Relaxed surfaces of RaTiN2 (Cmce)

Miller indices refer to the conventional cell with roughly a = 6.0 Å, b = 11.9 Å, c = 8.3 Å. A slab's termination, or an adsorbate's site, needn't be the most stable one. Unless it was free, the lattice is the bulk crystal's, which may come from another functional.

A (010) slab (16 N, 8 Ra and 8 Ti atoms), relaxed in r2SCAN+rVV10 with the first 16 atoms held:
32
Lattice="6.0384 0 0 0 8.0045 0 0 0 26.1742" pbc="T T F"
Ti 0 5.152 10.739
Ti 3.019 6.855 10.739
N 3.019 0.697 11.218
N 0 3.306 11.218
N 1.51 6.003 11.51
N 4.529 6.003 11.51
Ra 0 0.542 12.091
Ra 3.019 3.46 12.091
Ra 0 4.544 14.083
Ra 3.019 7.463 14.083
N 1.51 2.001 14.664
N 4.529 2.001 14.664
N 3.019 4.699 14.956
N 0 7.308 14.956
Ti 0 1.15 15.435
Ti 3.019 2.852 15.435
Ra 3.019 4.397 8.043
Ra 0 7.61 8.043
N 1.51 2.001 8.632
N 4.529 2.001 8.632
N 0 4.78 8.827
N 3.019 7.227 8.827
Ti 3.019 1.09 9.278
Ti 0 2.912 9.278
Ti 3.019 5.092 16.896
Ti 0 6.915 16.896
N 0 0.778 17.347
N 3.019 3.225 17.347
N 1.51 6.003 17.543
N 4.529 6.003 17.543
Ra 3.019 0.395 18.132
Ra 0 3.608 18.132

A (010) slab (24 N, 12 Ra and 12 Ti atoms), relaxed in r2SCAN+rVV10 with the first 20 atoms held:
48
Lattice="6.0384 0 0 0 8.0045 0 0 0 32.2975" pbc="T T F"
Ra 0 0.542 12.091
Ra 3.019 3.46 12.091
Ra 0 4.544 14.083
Ra 3.019 7.463 14.083
N 1.51 2.001 14.664
N 4.529 2.001 14.664
N 3.019 4.699 14.956
N 0 7.308 14.956
Ti 0 1.15 15.435
Ti 3.019 2.852 15.435
Ti 3.019 5.152 16.863
Ti 0 6.855 16.863
N 0 0.697 17.341
N 3.019 3.306 17.341
N 1.51 6.003 17.633
N 4.529 6.003 17.633
Ra 3.019 0.542 18.214
Ra 0 3.46 18.214
Ra 3.019 4.544 20.207
Ra 0 7.463 20.207
Ra 3.019 4.386 8.03
Ra 0 7.62 8.03
N 1.51 2.001 8.647
N 4.529 2.001 8.647
N 0 4.814 8.842
N 3.019 7.193 8.842
Ti 3.019 1.064 9.276
Ti 0 2.939 9.276
Ti 0 5.188 10.765
Ti 3.019 6.819 10.765
N 3.019 0.663 11.194
N 0 3.339 11.194
N 1.51 6.003 11.571
N 4.529 6.003 11.571
N 1.51 2.001 20.726
N 4.529 2.001 20.726
N 0 4.665 21.104
N 3.019 7.342 21.104
Ti 3.019 1.185 21.532
Ti 0 2.817 21.532
Ti 0 5.066 23.022
Ti 3.019 6.941 23.022
N 3.019 0.812 23.455
N 0 3.19 23.455
N 1.51 6.003 23.65
N 4.529 6.003 23.65
Ra 0 0.384 24.268
Ra 3.019 3.618 24.268
